Relaxed point defects in MgCd3S4 (Pmn21)

Each is one defect in a periodic cell, named by the atoms that it adds and removes. Nearby atoms may have rearranged, and its site needn't be the most stable one. Unless it was free, the lattice is the bulk crystal's, which may come from another functional.

One S vacancy (Cd18Mg6S23, charge -2), relaxed in r2SCAN+rVV10:
47
Lattice="0 7.1122 -6.6729 8.2164 0 -6.6729 -8.2164 -7.1122 -6.6729" pbc="T T T"
S 0.002 -1.381 -17.736
Cd -0.011 0.751 -15.945
S 0.115 -6.012 -14.185
S 1.993 -2.414 -14.163
S -3.807 1.331 -14.173
S 6.189 4.775 -14.183
S -1.986 -2.401 -14.138
S 3.727 1.331 -14.137
Mg 0.012 -1.022 -13.682
Cd -4.016 -1.058 -13.349
Cd -1.427 2.441 -13.302
Cd 1.312 2.458 -13.321
Cd -1.912 -4.786 -13.218
S -0.009 -1.097 -11.147
S 4.073 -1.132 -10.86
S -4.11 -1.102 -10.789
S 6.095 2.262 -10.833
S 4.148 6.009 -10.799
S 1.913 -4.858 -10.739
S -1.903 -4.846 -10.694
S -2.24 2.285 -10.726
S 2.116 2.314 -10.746
Cd -1.992 -2.374 -10.099
Cd 1.967 -2.405 -10.126
Cd -6.172 -2.417 -10.044
Mg 4.094 1.148 -9.995
Cd -0.054 1.196 -10.003
Cd 2.085 4.721 -10.038
Cd 6.191 4.681 -10.019
Mg -3.956 -5.904 -9.941
Mg -4.278 1.212 -9.91
S 1.987 -2.221 -7.565
S 4.184 1.251 -7.552
S -2.044 -2.213 -7.54
S 2.091 4.82 -7.49
S -0.069 1.203 -7.433
Cd -4.168 -1.085 -6.767
Mg 0.021 5.885 -6.767
Mg -0.023 -1.142 -6.731
Cd 4.09 -1.142 -6.687
Cd -2.271 2.348 -6.726
Cd 2.073 2.397 -6.693
Cd -5.998 -4.8 -6.581
S -0.004 -1.242 -4.275
S 2.209 2.259 -4.135
Cd -2.108 -2.413 -3.389
Cd 0.035 1.149 -3.38

One S vacancy (Cd18Mg6S23, charge +1, atomic moments summing to 0.4 μB), relaxed in r2SCAN+rVV10:
47
Lattice="0 7.1122 -6.6729 8.2164 0 -6.6729 -8.2164 -7.1122 -6.6729" pbc="T T T"
S 0.023 -1.198 -17.31
Cd -0.016 1.344 -16.722
Mg 0.012 -1.187 -14.524
S -4.106 1.228 -14.274
S 4.093 1.217 -14.259
S -2.032 -2.362 -14.177
S 2.069 -2.343 -14.182
S -0.008 1.172 -14.161
S 0.001 -6.053 -14.064
S 6.233 4.781 -14.047
Cd -2.043 -4.754 -13.359
Cd -4.108 -1.137 -13.397
Cd -2.075 2.381 -13.327
Cd 2.059 2.366 -13.308
S -3.98 -1.056 -10.85
S 2.112 -4.68 -10.835
S -2.127 -4.648 -10.817
S 4.046 -1.162 -10.764
S -2.079 2.302 -10.783
S 2.068 2.269 -10.768
S 6.105 2.251 -10.798
S 4.047 5.997 -10.792
Cd -5.949 -2.426 -10.067
Cd 6.024 4.643 -10.063
Mg -4.089 -5.909 -10.028
Cd 1.946 -2.312 -9.951
Cd -1.899 -2.24 -9.978
Cd -0.023 1.083 -9.956
Mg 4.09 1.147 -9.991
Mg -4.126 1.228 -10.016
Cd 2.011 4.699 -9.942
S 4.109 1.194 -7.566
S -1.994 -2.317 -7.443
S 1.962 -2.334 -7.43
S 0.001 1.084 -7.437
S 1.971 4.782 -7.388
Cd -6.175 -4.74 -6.71
Cd 4.089 -1.169 -6.661
Cd -2.058 2.353 -6.664
Cd 2.061 2.359 -6.663
Mg -0.015 -1.195 -6.601
Cd -4.096 -1.129 -6.635
Mg -0.001 5.905 -6.49
S -0.031 -1.235 -4.178
S 2.098 2.296 -4.124
Cd -2.08 -2.398 -3.254
Cd 0.004 1.127 -3.266

One S vacancy (Cd18Mg6S23, charge -1, atomic moments summing to 0.5 μB), relaxed in r2SCAN+rVV10:
47
Lattice="0 7.1122 -6.6729 8.2164 0 -6.6729 -8.2164 -7.1122 -6.6729" pbc="T T T"
S 0 -1.226 -17.598
Cd 0.034 0.982 -16.072
S 0.085 -5.996 -14.157
S -3.859 1.31 -14.189
S 3.816 1.26 -14.187
S -1.985 -2.352 -14.139
S 2.007 -2.365 -14.149
S 6.202 4.778 -14.144
Mg 0.019 -1.083 -13.554
Cd 1.404 2.288 -13.46
Cd -4.069 -1.083 -13.359
Cd -1.48 2.313 -13.405
Cd -1.965 -4.77 -13.257
S -0.004 -1.11 -11.081
S 2.083 2.32 -10.863
S -4.098 -1.104 -10.8
S 4.094 -1.123 -10.833
S -2.167 2.312 -10.818
S 6.091 2.3 -10.814
S 4.11 6.01 -10.801
S -1.946 -4.839 -10.713
S 1.981 -4.833 -10.739
Cd -2.006 -2.375 -10.076
Cd 1.998 -2.377 -10.089
Mg -4.008 -5.907 -9.959
Cd -6.163 -2.392 -10.035
Mg -4.185 1.212 -9.966
Cd -0.032 1.21 -9.984
Mg 4.067 1.18 -10.026
Cd 2.051 4.708 -10.035
Cd 6.163 4.715 -10.028
S 4.144 1.227 -7.57
S -1.989 -2.322 -7.514
S 1.962 -2.334 -7.526
S 2.034 4.809 -7.475
S -0.065 1.176 -7.436
Mg -0.009 -1.16 -6.716
Cd 4.062 -1.176 -6.691
Cd -4.094 -1.142 -6.729
Cd -2.24 2.352 -6.702
Cd 2.059 2.387 -6.676
Mg 0.006 5.922 -6.676
Cd -6.041 -4.779 -6.607
S -0.01 -1.217 -4.267
S 2.171 2.296 -4.121
Cd -2.08 -2.403 -3.356
Cd 0.014 1.157 -3.356

One Mg vacancy (Cd18Mg5S24, charge -1, atomic moments summing to 0.7 μB), relaxed in r2SCAN+rVV10:
47
Lattice="0 7.1122 -6.6729 8.2164 0 -6.6729 -8.2164 -7.1122 -6.6729" pbc="T T T"
S -0.013 -1.224 -17.607
Cd -0.003 1.131 -16.644
S 4.122 1.197 -14.251
S -4.142 1.214 -14.227
S -0.019 -5.98 -14.131
S 1.917 -2.277 -14.11
S -1.887 -2.24 -14.076
S 0.015 1.026 -14.126
S 6.222 4.776 -14.146
Cd -2.055 -4.617 -13.358
Cd -4.034 -1.208 -13.352
Cd -2.012 2.303 -13.352
Cd 2.013 2.325 -13.36
S -0.012 -1.211 -11.083
S -2.102 -4.776 -10.789
S 2.103 -4.774 -10.786
S -4.117 -1.128 -10.794
S 4.096 -1.121 -10.801
S -2.094 2.32 -10.796
S 2.104 2.328 -10.801
S 6.104 2.348 -10.797
S 4.121 6.001 -10.796
Mg -4.102 -5.916 -9.997
Cd -1.977 -2.321 -10.037
Cd 1.954 -2.323 -10.045
Cd 0.007 1.043 -10.043
Mg -4.106 1.182 -10.021
Mg 4.105 1.185 -10.016
Cd 2.06 4.732 -10.01
Cd -6.18 -2.352 -9.935
Cd 6.166 4.746 -9.882
S 4.123 1.206 -7.574
S -2.012 -2.373 -7.455
S 2 -2.353 -7.47
S 0.012 1.111 -7.471
S 2.002 4.793 -7.466
Cd -6.199 -4.665 -6.663
Cd -4.17 -1.201 -6.691
Mg -0.007 -1.199 -6.69
Cd 4.108 -1.169 -6.668
Cd -2.043 2.367 -6.666
Cd 2.064 2.383 -6.671
Mg 0.001 5.938 -6.68
S -0.001 -1.202 -4.248
S 2.113 2.347 -4.12
Cd -2.071 -2.382 -3.349
Cd -0.005 1.172 -3.327

One interstitial S atom (Cd18Mg6S25, charge -2), loosely relaxed in r2SCAN+rVV10:
49
Lattice="0 7.1122 -6.6729 8.2164 0 -6.6729 -8.2164 -7.1122 -6.6729" pbc="T T T"
S -0.102 -1.196 -17.645
S 1.684 2.011 -17.27
Cd -0.404 1.061 -16.45
S -4.111 1.126 -14.376
S 4.106 1.102 -14.376
S 0.066 -5.974 -14.176
S -2.011 -2.353 -14.185
S 1.933 -2.274 -14.225
S 6.219 4.756 -14.231
S -0.123 1.131 -13.949
Cd -4.122 -1.163 -13.396
Cd 2.098 2.287 -13.441
Cd -1.942 -4.734 -13.304
Mg -0.023 -1.2 -13.343
Cd -2.152 2.418 -13.112
S 0.138 -1.37 -10.937
S -4.081 -0.996 -10.877
S 2.216 2.419 -10.866
S 6.17 2.399 -10.945
S 4.049 6.002 -10.895
S -2.271 -4.7 -10.809
S 4.116 -0.773 -10.623
S -1.678 2.09 -10.467
Cd 2.245 -2.601 -10.159
Mg -4.102 1.436 -10.223
Mg -4.215 -5.928 -10.081
Cd 6.1 4.744 -10.059
Cd -2.05 -2.263 -10.019
Cd -6.166 -2.18 -10.046
Cd 1.971 4.777 -10.043
Cd 0.401 0.925 -9.902
Mg 4.205 1.455 -9.927
S 2.053 -2.4 -7.559
S -1.919 -2.293 -7.523
S 4.155 1.286 -7.503
S 1.958 4.792 -7.494
S 0.141 1.06 -7.362
Cd -2.053 2.293 -6.885
Cd 4.12 -1.177 -6.789
Mg 0.083 -1.259 -6.697
Mg -0.051 5.95 -6.726
Cd 2.093 2.434 -6.596
Cd -6.086 -4.706 -6.527
Cd -4.101 -1.262 -6.511
S -4.12 -3.668 -5.166
S -0.076 -1.201 -4.265
S 2.059 2.453 -4.084
Cd -2.196 -2.495 -3.496
Cd -0.024 1.179 -3.374

One interstitial S atom (Cd18Mg6S25, charge -1, atomic moments summing to 0.7 μB), loosely relaxed in r2SCAN+rVV10:
49
Lattice="0 7.1122 -6.6729 8.2164 0 -6.6729 -8.2164 -7.1122 -6.6729" pbc="T T T"
S -0.052 -1.187 -17.63
S 1.73 2.111 -17.314
Cd -0.394 1.075 -16.535
S -4.106 1.122 -14.38
S 4.12 1.118 -14.35
S 0.022 -5.994 -14.175
S -1.999 -2.335 -14.183
S 1.955 -2.299 -14.19
S 6.216 4.761 -14.186
S -0.087 1.134 -14.04
Cd -4.12 -1.179 -13.389
Cd 2.096 2.314 -13.449
Cd -1.986 -4.719 -13.337
Mg -0.015 -1.187 -13.35
Cd -2.15 2.35 -13.149
S 0.082 -1.306 -10.929
S -4.077 -1.013 -10.862
S 2.25 2.416 -10.888
S 6.182 2.403 -10.911
S 4.074 6.005 -10.883
S -2.263 -4.683 -10.829
S 4.142 -0.852 -10.671
S -1.682 2.194 -10.558
Mg -4.198 -5.926 -10.095
Cd 2.177 -2.488 -10.09
Mg -4.067 1.358 -10.146
Cd 6.124 4.762 -10.052
Cd -2.063 -2.28 -9.976
Cd -6.143 -2.224 -10.027
Mg 4.218 1.401 -9.955
Cd 2.004 4.775 -10.042
Cd 0.398 1 -9.937
S -1.977 -2.351 -7.455
S 2.028 -2.37 -7.527
S 4.134 1.267 -7.535
S 1.968 4.781 -7.497
S 0.09 1.062 -7.412
Cd 4.114 -1.164 -6.76
Cd -2.055 2.313 -6.816
Mg 0.037 -1.247 -6.688
Mg -0.029 5.933 -6.715
Cd -6.132 -4.753 -6.641
Cd 2.066 2.41 -6.626
Cd -4.12 -1.248 -6.537
S -4.226 -3.857 -5.049
S -0.039 -1.184 -4.26
S 2.074 2.441 -4.108
Cd -2.125 -2.43 -3.413
Cd -0.002 1.189 -3.371

One interstitial Mg atom (Cd18Mg7S24, charge +1, atomic moments summing to 0.5 μB), relaxed in r2SCAN+rVV10:
49
Lattice="0 7.1122 -6.6729 8.2164 0 -6.6729 -8.2164 -7.1122 -6.6729" pbc="T T T"
S 0.005 -1.271 -17.537
S 2.118 2.256 -17.436
Cd 0.021 1.086 -16.621
S -2.206 -2.453 -14.171
S -4.091 1.196 -14.226
S 0.039 -6.022 -14.108
S 3.992 1.126 -14.126
S 6.201 4.775 -14.144
S 2.024 -2.259 -14.024
S 0.163 0.988 -14.033
Mg -0.227 -1.388 -13.52
Cd 2.044 2.719 -13.481
Cd -2.039 -4.839 -13.319
Cd -4.23 -1.159 -13.31
Cd -1.978 2.223 -13.301
Mg 2.079 -0.004 -12.293
S 0.102 -1.142 -11.066
S 4.011 -1.057 -10.952
S 2.095 2.198 -10.899
S -2.068 -4.867 -10.78
S -4.079 -1.143 -10.763
S -2.183 2.34 -10.769
S 6.138 2.28 -10.79
S 4.07 5.954 -10.784
Cd -2.003 -2.436 -10.138
Mg -4.096 -5.969 -9.984
Cd 2.052 -2.476 -10.035
Mg 4.158 1.206 -9.951
Cd 2.016 4.697 -10.005
Cd 6.121 4.687 -10.042
Cd -6.139 -2.394 -9.941
Mg -4.121 1.135 -9.918
Cd -0.105 1.198 -9.932
S -1.725 -2.534 -7.598
S 2.027 -2.08 -7.555
S 4.07 1.231 -7.555
S 1.934 4.738 -7.477
S -0.051 1.157 -7.431
Cd -3.764 -1.375 -6.876
Cd -6.139 -4.739 -6.637
Mg 0.002 -1.119 -6.649
Cd 4.179 -1.104 -6.628
Cd -2.13 2.376 -6.649
Cd 2.023 2.373 -6.598
Mg -0.019 5.903 -6.636
S -0.031 -1.24 -4.237
S 2.137 2.321 -4.068
Cd -2.109 -2.359 -3.329
Cd 0.036 1.128 -3.298

S in place of one Mg atom (Cd18Mg5S25, charge +2), loosely relaxed in r2SCAN+rVV10:
48
Lattice="0 7.1122 -6.6729 8.2164 0 -6.6729 -8.2164 -7.1122 -6.6729" pbc="T T T"
S 0.047 -1.203 -17.558
Cd 0 1.122 -16.608
S -4.104 1.184 -14.289
S 0.027 -6.029 -14.16
S 4.124 1.24 -14.227
S 2.135 -2.427 -14.116
S 6.228 4.779 -14.116
S -1.905 -2.265 -13.981
S -0.064 1.175 -14.045
Cd -2.009 -4.884 -13.295
S -0.102 -1.227 -13.321
Cd -4.231 -1.093 -13.278
Cd -2.165 2.436 -13.319
Cd 2.099 2.426 -13.342
S -0.093 -1.226 -11.277
S -2.089 -4.832 -10.782
S 2.073 -4.807 -10.78
S -4.139 -1.093 -10.771
S 4.14 -1.077 -10.833
S 2.128 2.329 -10.818
S 6.138 2.345 -10.753
S -2.17 2.367 -10.805
S 4.132 5.955 -10.798
Cd 2.22 -2.435 -10.055
Cd 6.206 4.753 -10.052
Mg -4.131 -5.967 -10.047
Cd -2.224 -2.473 -10.019
Cd -6.169 -2.436 -9.982
Mg -4.125 1.202 -9.964
Mg 4.128 1.208 -9.997
Cd -0.027 1.389 -10.023
Cd 2.052 4.745 -10.011
S 1.988 -2.309 -7.553
S 4.117 1.229 -7.568
S -1.956 -2.329 -7.534
S -0.012 1.098 -7.533
S 2.01 4.754 -7.475
Mg 0.017 -1.179 -6.692
Cd 4.112 -1.164 -6.681
Cd -4.036 -1.121 -6.693
Cd 2.03 2.351 -6.68
Mg 0.016 5.905 -6.661
Cd -6.157 -4.823 -6.644
Cd -2.022 2.385 -6.63
S 0.006 -1.231 -4.274
S 2.113 2.309 -4.15
Cd 0.02 1.126 -3.355
Cd -2.042 -2.338 -3.295

S in place of one Mg atom (Cd18Mg5S25, charge -2), relaxed in r2SCAN+rVV10:
48
Lattice="0 7.1122 -6.6729 8.2164 0 -6.6729 -8.2164 -7.1122 -6.6729" pbc="T T T"
S 0.023 -1.332 -17.604
Cd 0.078 1.069 -16.926
S 0.343 1.942 -14.591
S -4.323 1.103 -14.264
S -0.043 -6.034 -14.122
S -1.905 -2.336 -14.081
S 1.815 -2.213 -14.125
S 6.281 4.744 -14.097
Cd -4.031 -1.289 -13.365
Cd -2.076 -4.661 -13.344
S -0.518 0.565 -13.295
Cd 2.418 2.471 -13.286
Cd -2.394 2.243 -13.091
S 2.227 -4.819 -10.908
S 6.133 2.296 -10.855
S -2.151 -4.918 -10.812
S -0.041 -1.533 -10.829
S -4.059 -1.213 -10.791
S 4.075 -1.15 -10.76
S 2.124 2.285 -10.796
S 4.133 5.918 -10.76
Cd -0.051 0.929 -10.484
S -2.185 2.359 -10.548
Mg -4.143 -6.003 -10
Mg 4.133 1.153 -10.034
Cd 2.031 4.696 -10.016
Cd 2.033 -2.467 -9.912
Cd -6.107 -2.429 -9.905
Mg -4.134 1.07 -9.941
Cd 6.181 4.666 -9.868
Cd -2.055 -2.549 -9.842
S 0.051 0.986 -7.672
S 4.138 1.209 -7.607
S -3.958 1.067 -7.517
S 2.003 4.7 -7.475
S 2.159 -2.234 -7.377
S -2.073 -2.49 -7.295
Cd -6.258 -4.578 -6.761
Mg -0.006 -1.277 -6.755
Cd -1.875 2.285 -6.745
Cd 1.997 2.259 -6.73
Mg 0.058 5.895 -6.67
Cd -4.236 -1.327 -6.64
Cd 4.252 -1.094 -6.61
S 0.003 -1.223 -4.283
S 2.107 2.284 -4.174
Cd -2.063 -2.318 -3.294
Cd 0.007 1.138 -3.312

S in place of one Mg atom (Cd18Mg5S25, charge +3, atomic moments summing to 0.7 μB), loosely relaxed in r2SCAN+rVV10:
48
Lattice="0 7.1122 -6.6729 8.2164 0 -6.6729 -8.2164 -7.1122 -6.6729" pbc="T T T"
S 0.004 -1.143 -17.627
Cd -0.003 1.171 -16.671
S -4.114 1.285 -14.252
S 0.016 -6.043 -14.203
S 0 1.347 -14.153
S 4.094 1.255 -14.247
S 6.207 4.774 -14.09
S -1.688 -2.303 -13.961
S 1.717 -2.268 -13.99
Cd -2.005 -4.95 -13.269
S -0.039 -1.337 -13.277
Cd -2.112 2.471 -13.289
Cd 2.125 2.495 -13.317
Cd -4.25 -0.997 -13.245
S -0.004 -1.314 -11.186
S -2.116 -4.814 -10.778
S 2.105 -4.803 -10.79
S 4.127 -1.107 -10.778
S -2.135 2.332 -10.792
S 2.142 2.318 -10.813
S 6.122 2.307 -10.795
S 4.08 5.994 -10.8
S -4.149 -1.115 -10.741
Cd 6.157 4.733 -10.344
Cd -6.247 -2.386 -10.106
Mg -4.136 -5.944 -10.013
Cd -2.182 -2.458 -10.023
Cd 2.184 -2.446 -10.009
Mg -4.106 1.194 -9.978
Mg 4.12 1.199 -9.98
Cd 0.008 1.334 -10.021
Cd 2.039 4.72 -10.014
S 4.111 1.253 -7.558
S -2.067 -2.282 -7.52
S 1.949 -2.267 -7.527
S 0.012 1.098 -7.523
S 2.076 4.761 -7.47
Mg -0.047 -1.174 -6.672
Cd 4.088 -1.135 -6.692
Cd -2.018 2.354 -6.679
Mg 0.037 5.884 -6.738
Cd -6.227 -4.861 -6.612
Cd -4.05 -1.012 -6.587
Cd 2.035 2.362 -6.643
S -0.012 -1.252 -4.258
S 2.101 2.34 -4.096
Cd 0.005 1.114 -3.394
Cd -2.041 -2.379 -3.273

S in place of one Mg atom (Cd18Mg5S25, charge -1, atomic moments summing to 0.7 μB), relaxed in r2SCAN+rVV10:
48
Lattice="0 7.1122 -6.6729 8.2164 0 -6.6729 -8.2164 -7.1122 -6.6729" pbc="T T T"
S 0.021 -1.337 -17.623
Cd -0.029 1.099 -17.111
S 0.396 1.629 -14.598
S -4.32 1.111 -14.271
S -0.042 -6.03 -14.096
S -1.877 -2.281 -14.091
S 1.843 -2.206 -14.09
S 6.265 4.726 -14.123
Cd -2.078 -4.635 -13.396
Cd -4.033 -1.284 -13.366
Cd 2.43 2.446 -13.266
S -0.565 0.53 -13.243
Cd -2.448 2.343 -13.192
S 2.184 -4.832 -10.86
S -0.01 -1.442 -10.862
S -2.208 -4.849 -10.845
S -4.087 -1.202 -10.804
S 4.109 -1.179 -10.779
S 2.106 2.253 -10.791
S 6.118 2.299 -10.802
S 4.13 5.926 -10.789
S -2.129 2.297 -10.676
Cd -0.008 0.93 -10.129
Mg -4.168 -5.999 -10.019
Cd 2.041 -2.446 -9.95
Mg -4.117 1.075 -9.979
Mg 4.126 1.125 -10.027
Cd 2.061 4.671 -10.022
Cd -2.043 -2.471 -9.922
Cd -6.122 -2.412 -9.877
Cd 6.174 4.694 -9.885
S -3.938 1.084 -7.553
S 4.129 1.198 -7.601
S 0.059 1.015 -7.528
S 2.017 4.715 -7.487
S -2.01 -2.451 -7.368
S 2.115 -2.3 -7.402
Cd -6.262 -4.579 -6.736
Cd -4.195 -1.307 -6.662
Mg 0.023 -1.27 -6.682
Cd -1.913 2.313 -6.664
Cd 2.051 2.315 -6.678
Mg 0.046 5.877 -6.693
Cd 4.222 -1.126 -6.644
S 0.015 -1.239 -4.239
S 2.085 2.304 -4.139
Cd -2.047 -2.384 -3.314
Cd 0 1.129 -3.293

S in place of one Cd atom (Cd17Mg6S25, charge +4), relaxed in r2SCAN+rVV10:
48
Lattice="0 7.1122 -6.6729 8.2164 0 -6.6729 -8.2164 -7.1122 -6.6729" pbc="T T T"
S 0.026 -1.237 -17.512
Cd -0.151 1.095 -16.703
S 4.042 1.173 -14.364
S -2.057 -2.253 -14.174
S 0.084 1.038 -14.208
S 6.243 4.851 -14.088
S 0.344 -5.682 -13.998
S 2.046 -2.778 -13.973
Mg -0.08 -1.216 -13.304
Cd 2.093 2.353 -13.275
Cd -2.234 -4.555 -13.211
Cd -4.19 -1.352 -13.218
Cd -1.695 2.49 -13.194
S 2.039 -4.744 -11.253
S -0.03 -1.189 -10.926
S 6.067 2.343 -10.859
S 4.149 -1.13 -10.803
S -2.096 2.336 -10.767
S 2.106 2.289 -10.776
S 4.102 6.029 -10.751
S -2.175 -4.763 -10.71
S -4.144 -1.157 -10.732
Mg -4.213 -5.918 -10.055
Cd -6.169 -2.473 -10.075
Mg -4.052 1.148 -10.106
Cd 2.076 4.701 -10.063
Cd 6.111 4.71 -10.055
Cd -2.037 -2.346 -9.979
Cd 2.044 -2.125 -9.967
Mg 4.121 1.181 -10.011
Cd 0.006 1.169 -9.935
S 4.206 1.186 -7.582
S -1.94 -2.362 -7.478
S 2.045 -2.395 -7.497
S 1.991 4.787 -7.518
S -0.018 1.104 -7.413
S -4.5 -5.658 -7.327
Cd 2.089 2.348 -6.81
Cd -2.104 2.403 -6.755
S -6.201 -4.763 -6.66
Mg 0.071 -1.21 -6.69
Cd 4.101 -1.163 -6.622
Cd -3.851 -1.049 -6.594
Mg 0.059 5.81 -6.576
S 0.002 -1.278 -4.25
S 2.1 2.323 -4.226
Cd -0.036 1.143 -3.801
Cd -2.042 -2.372 -3.255

S in place of one Cd atom (Cd17Mg6S25, charge +2), relaxed in r2SCAN+rVV10:
48
Lattice="0 7.1122 -6.6729 8.2164 0 -6.6729 -8.2164 -7.1122 -6.6729" pbc="T T T"
S 2.225 2.276 -17.449
S -0.065 -0.945 -17.317
S -0.079 1.044 -16.636
S -0.059 1.026 -14.577
S -4.111 1.177 -14.26
S 4.153 1.176 -14.264
S 0.014 -5.941 -14.11
S -2.056 -2.382 -14.09
S 2.064 -2.335 -14.08
S 6.229 4.802 -14.067
Mg -0.011 -1.315 -13.442
Cd -2.181 2.463 -13.358
Cd -2.079 -4.802 -13.319
Cd -4.161 -1.178 -13.331
Cd 2.289 2.518 -13.337
S 0.034 -1.213 -11.03
S -2.011 2.341 -10.859
S 2.105 2.319 -10.85
S -4.031 -1.119 -10.81
S 4.157 -1.129 -10.773
S 6.111 2.376 -10.805
S 4.016 5.996 -10.842
S -2.192 -4.873 -10.749
Cd 2.079 -2.401 -10.092
Mg -4.264 -5.962 -10.006
Cd -1.971 -2.389 -10.049
Cd 0.037 1.107 -10.009
Mg -3.975 1.175 -10.016
Mg 4.116 1.184 -10.028
Cd 1.984 4.712 -9.976
Cd -5.956 -2.391 -9.885
Cd 5.923 4.702 -9.91
S 4.081 1.226 -7.59
S -1.953 -2.323 -7.521
S 1.969 -2.312 -7.547
S 0.007 1.103 -7.49
S 1.933 4.808 -7.418
Mg 0.014 -1.174 -6.651
Cd 4.076 -1.148 -6.722
Cd -2.008 2.374 -6.672
Cd 2.027 2.386 -6.692
Mg -0.025 6.014 -6.672
Cd -6.138 -4.756 -6.615
Cd -4.027 -1.159 -6.616
S -0.008 -1.172 -4.228
S 2.038 2.418 -4.143
Cd -2.015 -2.381 -3.278
Cd -0.028 1.182 -3.312

S in place of one Cd atom (Cd17Mg6S25, charge +3, atomic moments summing to 0.7 μB), loosely relaxed in r2SCAN+rVV10:
48
Lattice="0 7.1122 -6.6729 8.2164 0 -6.6729 -8.2164 -7.1122 -6.6729" pbc="T T T"
S -0.008 -1.263 -17.558
Cd -0.137 1.058 -16.703
S 4.059 1.245 -14.344
S -2.025 -2.276 -14.167
S -0.021 1.149 -14.195
S 2.001 -2.141 -14.141
S 6.242 4.831 -14.111
S 0.339 -5.882 -13.925
Cd -4.171 -1.324 -13.263
Mg -0.082 -1.116 -13.315
Cd 2.051 2.381 -13.308
Cd -2.157 -4.589 -13.216
Cd -1.898 2.518 -13.225
S 2.082 -4.9 -11.149
S -0.019 -1.219 -10.916
S -4.105 -1.169 -10.775
S 4.154 -1.144 -10.823
S -2.067 2.329 -10.76
S 2.125 2.283 -10.802
S 6.082 2.325 -10.836
S 4.093 6.028 -10.77
S -2.172 -4.79 -10.707
Mg -4.012 1.114 -10.078
Cd 2.08 4.686 -10.057
Mg -4.218 -5.924 -10.015
Cd -6.168 -2.383 -9.985
Cd -2.032 -2.373 -9.965
Cd 2.069 -2.239 -10.037
Mg 4.123 1.152 -10.015
Cd 6.104 4.705 -10.041
Cd 0.038 1.143 -9.95
S 4.232 1.186 -7.58
S 2.027 -2.369 -7.53
S -1.99 -2.296 -7.457
S 2.007 4.738 -7.521
S 0.018 1.114 -7.417
S -4.441 -5.816 -7.311
Mg 0.05 -1.201 -6.693
Cd -4.038 -1.071 -6.665
Cd 2.128 2.331 -6.746
Cd -2.068 2.392 -6.732
S -6.203 -4.912 -6.594
Cd 4.101 -1.175 -6.648
Mg 0.068 5.789 -6.607
S 0.022 -1.258 -4.246
S 2.113 2.38 -4.168
Cd 0.002 1.161 -3.745
Cd -2.035 -2.367 -3.285

Mg in place of one S atom (Cd18Mg7S23, charge +2), loosely relaxed in r2SCAN+rVV10:
48
Lattice="0 7.1122 -6.6729 8.2164 0 -6.6729 -8.2164 -7.1122 -6.6729" pbc="T T T"
S 0.052 -0.938 -17.428
Cd 0.654 1.561 -16.75
S -3.77 1.061 -14.387
S 0.071 1.308 -14.24
S 4.069 1.159 -14.103
S 0.03 -5.859 -13.982
S -1.838 -2.393 -14.049
S 1.904 -2.427 -13.977
S 6.335 4.758 -14.023
Cd -2.35 -4.844 -13.517
Mg 0.011 -0.885 -13.43
Cd -4.018 -1.231 -13.288
Cd -1.965 2.461 -13.266
Cd 2.066 2.438 -13.168
Mg 0.105 -3.624 -12.349
S -1.843 -4.677 -10.956
S 0.08 -1.383 -10.993
S 4.159 5.922 -10.779
S 4.012 -1.362 -10.652
S -4.142 -1.06 -10.749
S -2.075 2.258 -10.738
S 2.116 2.273 -10.667
S 6.088 2.309 -10.657
S -6.01 -4.792 -10.611
Mg -3.813 -5.979 -10.175
Cd 2.056 -3.005 -10.021
Cd -6.219 -2.294 -9.983
Cd -2.09 -2.311 -9.953
Mg 4.072 1.01 -9.979
Cd 6.265 4.779 -9.972
Cd 0.037 1.048 -9.924
Cd 2.105 4.696 -9.888
Mg -4 1.153 -9.821
Cd -5.903 -4.888 -7.788
S 1.993 -2.377 -7.509
S 3.909 1.046 -7.533
S -2.032 -2.288 -7.431
S -0.037 1.06 -7.38
S 2.038 4.792 -7.332
Cd 4.122 -1.353 -6.646
Mg 0.033 -1.246 -6.606
Cd -2.063 2.345 -6.55
Cd 1.954 2.376 -6.583
Cd -4.128 -1.221 -6.491
Mg 0.063 5.992 -6.517
S 0.041 -1.272 -4.154
Cd -0.035 1.091 -3.316
Cd -2.022 -2.432 -3.224

Mg in place of one S atom (Cd18Mg7S23, charge +4), relaxed in r2SCAN+rVV10:
48
Lattice="0 7.1122 -6.6729 8.2164 0 -6.6729 -8.2164 -7.1122 -6.6729" pbc="T T T"
S 0.082 -1.206 -17.254
Cd 0.039 1.314 -16.57
Mg 0.204 -1.281 -14.654
S 4.103 1.262 -14.233
S -3.888 1.154 -14.116
S 0.09 -6.046 -14.022
S 6.222 4.729 -14.036
S -1.934 -2.208 -13.93
S -0.097 1.056 -13.946
Cd -4.406 -1.365 -13.74
Cd -1.952 -4.747 -13.344
Cd 2.054 2.324 -13.245
Mg -2.087 0.039 -12.607
S -3.956 -1.039 -11.1
S -2.055 2.125 -10.931
S -2.08 -4.855 -10.791
S 2.151 -4.8 -10.788
S 4.209 -1.169 -10.758
S 2.207 2.204 -10.745
S 4.14 5.903 -10.659
S 6.191 2.236 -10.646
Cd -5.946 -2.499 -10.182
Mg -4.111 1.133 -9.954
Cd 2.052 4.638 -10.039
Mg -4.032 -6.035 -9.919
Cd -2.492 -2.631 -9.903
Mg 4.194 1.106 -9.859
Cd 6.128 4.603 -9.934
Cd 2.556 -2.63 -9.702
Cd 0.067 1.66 -9.709
S -5.97 -2.432 -7.607
S -1.973 -2.023 -7.58
S 4.19 1.186 -7.457
S 1.74 4.608 -7.477
S 2.033 -2.369 -7.33
S -0.014 1.158 -7.335
Cd -6.073 -4.782 -6.667
Cd -1.981 -4.282 -6.743
Mg 0.089 -1.129 -6.648
Cd -4.145 -1.041 -6.581
Cd 2.121 2.261 -6.557
Cd 4.16 -1.17 -6.536
Cd -2.087 2.362 -6.489
Mg -0.062 5.916 -6.467
S 0.028 -1.289 -4.24
S 2.201 2.202 -4.039
Cd -1.959 -2.372 -3.208
Cd 0.08 1.045 -3.223
